Relaxed structures from a DFT study of the etch step (*Ge)2(*SiF)GeF + HF(g) → (*Ge)2GeF2 + *SiHF (HF breaking the Ge-Si dimer bond) on Si0.5Ge0.5(100)-(2×1), with one F on each dimer atom

They can include metastable forms and reference structures, such as a clean host or a free molecule. Learned potentials proposed many of the starting structures, and made any amorphous part.

A slab (F9Ge28H17Si28), relaxed in r2SCAN+rVV10 with the first 32 atoms held:
82
Lattice="11.0667 0 0 0 11.0667 0 0 0 25" pbc="T T F"
H 3.598 0.842 6.015
H 9.121 0.841 6.005
H 4.704 1.916 6.021
H 10.257 1.954 6.036
H 0.807 3.582 6.037
H 6.372 3.599 6.016
H 1.93 4.685 6.029
H 7.483 4.721 6.046
H 9.133 6.326 6.044
H 3.584 6.371 6
H 4.724 7.489 6.036
H 10.237 7.505 6.044
H 0.831 9.102 6.049
H 6.342 9.119 6.042
H 1.928 10.234 6.016
H 7.467 10.225 6.018
Ge 2.767 0 6.959
Ge 8.3 0 6.959
Si 0 2.767 6.959
Ge 5.533 2.767 6.959
Ge 2.767 5.533 6.959
Si 8.3 5.533 6.959
Si 0 8.3 6.959
Si 5.533 8.3 6.959
Si 1.383 1.383 8.343
Ge 6.917 1.383 8.343
Si 4.15 4.15 8.343
Ge 9.683 4.15 8.343
Si 1.383 6.917 8.343
Si 6.917 6.917 8.343
Ge 4.15 9.683 8.343
Ge 9.683 9.683 8.343
Si 2.729 2.804 9.674
Si 0.048 5.517 9.704
Ge 5.538 5.525 9.722
Ge 2.75 8.281 9.74
Si 8.261 8.303 9.686
Si 5.545 11.053 9.717
Ge -0.001 0.041 9.762
Ge 8.328 2.743 9.784
Ge 4.12 1.392 11.004
Ge 9.663 6.904 10.997
Si 1.369 4.126 11.12
Si 6.936 4.157 11.075
Si 1.395 9.699 11.068
Si 9.709 1.398 11.214
Ge 4.16 6.915 11.202
Ge 6.908 9.67 11.155
Ge 5.548 2.771 12.409
Si 8.283 5.541 12.375
Ge 11.056 8.321 12.394
Si 2.764 11.059 12.377
Ge 8.334 0 12.621
Si 0.025 2.771 12.551
Ge 2.732 5.486 12.591
Si 5.539 8.299 12.604
Si 1.401 1.295 13.817
Si 6.954 6.842 13.833
Si 4.112 9.754 13.818
Ge 9.654 4.221 13.855
Ge 1.304 6.947 13.938
Si 9.758 9.637 13.916
Ge 6.85 1.407 13.976
Ge 4.216 4.113 13.964
Si 5.011 0.414 15.116
Ge 3.273 2.147 15.053
Ge 7.769 3.343 15.147
Si 6.04 5.111 15.149
Si 10.54 6.024 15.138
Ge 8.8 7.765 15.071
Ge 2.257 8.882 15.069
Si 0.483 10.602 15.083
F 5.668 5.646 16.6
F 10.89 5.612 16.636
F 0.142 11.033 16.58
F 5.315 11.012 16.606
F 2.867 2.532 16.745
F 8.33 2.972 16.75
F 8.31 8.188 16.691
F 2.721 8.51 16.708
F 5.393 2.849 17.091
H 4.49 2.825 17.351

A slab (F9Ge28H17Si28), relaxed in r2SCAN+rVV10 with the first 32 atoms held:
82
Lattice="11.0667 0 0 0 11.0667 0 0 0 25" pbc="T T F"
H 3.598 0.842 6.015
H 9.121 0.841 6.005
H 4.704 1.916 6.021
H 10.257 1.954 6.036
H 0.807 3.582 6.037
H 6.372 3.599 6.016
H 1.93 4.685 6.029
H 7.483 4.721 6.046
H 9.133 6.326 6.044
H 3.584 6.371 6
H 4.724 7.489 6.036
H 10.237 7.505 6.044
H 0.831 9.102 6.049
H 6.342 9.119 6.042
H 1.928 10.234 6.016
H 7.467 10.225 6.018
Ge 2.767 0 6.959
Ge 8.3 0 6.959
Si 0 2.767 6.959
Ge 5.533 2.767 6.959
Ge 2.767 5.533 6.959
Si 8.3 5.533 6.959
Si 0 8.3 6.959
Si 5.533 8.3 6.959
Si 1.383 1.383 8.343
Ge 6.917 1.383 8.343
Si 4.15 4.15 8.343
Ge 9.683 4.15 8.343
Si 1.383 6.917 8.343
Si 6.917 6.917 8.343
Ge 4.15 9.683 8.343
Ge 9.683 9.683 8.343
Si 2.724 2.806 9.672
Si 0.045 5.518 9.706
Ge 5.542 5.527 9.723
Ge 2.752 8.28 9.74
Si 8.262 8.299 9.688
Si 5.546 11.05 9.715
Ge 0.001 0.044 9.762
Ge 8.329 2.744 9.784
Ge 4.115 1.387 10.993
Ge 9.658 6.899 11.007
Si 1.363 4.128 11.122
Si 6.938 4.158 11.077
Si 1.397 9.701 11.065
Si 9.713 1.404 11.215
Ge 4.166 6.918 11.202
Ge 6.91 9.665 11.154
Ge 5.533 2.771 12.389
Si 8.285 5.529 12.398
Ge 11.055 8.328 12.39
Si 2.769 11.057 12.375
Ge 8.333 0.004 12.61
Si 0.027 2.772 12.564
Ge 2.735 5.488 12.582
Si 5.545 8.3 12.615
Si 1.43 1.307 13.815
Si 4.117 9.76 13.827
Ge 6.839 1.411 13.944
Ge 4.217 4.113 13.948
Ge 9.656 4.215 13.895
Si 6.962 6.845 13.855
Ge 1.313 6.953 13.92
Si 9.774 9.668 13.914
Ge 8.843 7.775 15.035
Si 5.014 0.432 15.115
Ge 3.274 2.175 15.092
Si 10.573 6.03 15.145
Ge 2.261 8.883 15.067
Si 0.504 10.621 15.083
Ge 7.748 3.325 15.155
Si 6.026 5.106 15.153
F 5.516 5.567 16.589
F 11 5.68 16.636
F 0.149 11.036 16.581
F 5.376 11.064 16.606
F 2.775 2.552 16.719
F 8.348 8.152 16.709
F 2.723 8.504 16.705
F 8.206 2.814 16.75
F 8.211 5.649 17.107
H 8.159 6.566 17.314

A slab (F9Ge28H17Si28), relaxed in r2SCAN+rVV10 with the first 32 atoms held:
82
Lattice="11.0667 0 0 0 11.0667 0 0 0 25" pbc="T T F"
H 3.598 0.842 6.015
H 9.121 0.841 6.006
H 4.704 1.916 6.021
H 10.257 1.954 6.036
H 0.807 3.582 6.037
H 6.372 3.599 6.017
H 1.93 4.685 6.029
H 7.483 4.721 6.046
H 9.133 6.326 6.044
H 3.584 6.371 6
H 4.724 7.488 6.036
H 10.237 7.505 6.044
H 0.831 9.102 6.049
H 6.342 9.119 6.042
H 1.928 10.234 6.017
H 7.467 10.225 6.018
Ge 2.767 0 6.959
Ge 8.3 0 6.959
Si 0 2.767 6.959
Ge 5.533 2.767 6.959
Ge 2.767 5.533 6.959
Si 8.3 5.533 6.959
Si 0 8.3 6.959
Si 5.533 8.3 6.959
Si 1.383 1.383 8.343
Ge 6.917 1.383 8.343
Si 4.15 4.15 8.343
Ge 9.683 4.15 8.343
Si 1.383 6.917 8.343
Si 6.917 6.917 8.343
Ge 4.15 9.683 8.343
Ge 9.683 9.683 8.343
Si 2.74 2.799 9.668
Si 0.036 5.523 9.706
Ge 5.531 5.535 9.724
Ge 2.747 8.283 9.745
Si 8.268 8.287 9.682
Si 5.54 11.064 9.715
Ge 0.004 0.038 9.767
Ge 8.334 2.737 9.783
Ge 4.126 1.403 11.026
Ge 9.651 6.895 11.03
Si 1.377 4.129 11.087
Si 6.936 4.157 11.059
Si 1.397 9.698 11.085
Ge 6.907 9.66 11.113
Si 9.714 1.397 11.218
Ge 4.154 6.92 11.215
Si 2.769 0 12.395
Ge 5.557 2.812 12.423
Si 8.245 5.518 12.403
Ge 11.05 8.321 12.416
Si 0.067 2.773 12.524
Ge 2.715 5.473 12.582
Si 5.55 8.326 12.589
Ge 8.333 11.023 12.581
Si 1.418 1.308 13.835
Ge 9.726 4.26 13.814
Si 6.949 6.873 13.832
Si 4.112 9.752 13.836
Ge 6.802 1.331 13.901
Si 9.765 9.656 13.937
Ge 4.207 4.122 13.964
Ge 1.316 6.949 13.951
Si 4.984 0.419 15.143
Ge 3.26 2.184 15.109
Ge 8.4 2.691 15.099
Ge 8.797 7.786 15.08
Ge 2.245 8.899 15.07
Si 0.491 10.621 15.103
Si 5.468 5.7 15.241
Si 10.549 6.051 15.162
F 9.586 1.534 15.675
F 4.385 6.807 15.677
H 6.081 5.132 16.458
F 5.385 0.009 16.627
F 7.797 3.388 16.566
F 2.786 2.586 16.738
F 10.869 5.601 16.655
F 8.265 8.174 16.696
F 2.62 8.627 16.748
F 0.281 10.909 16.651
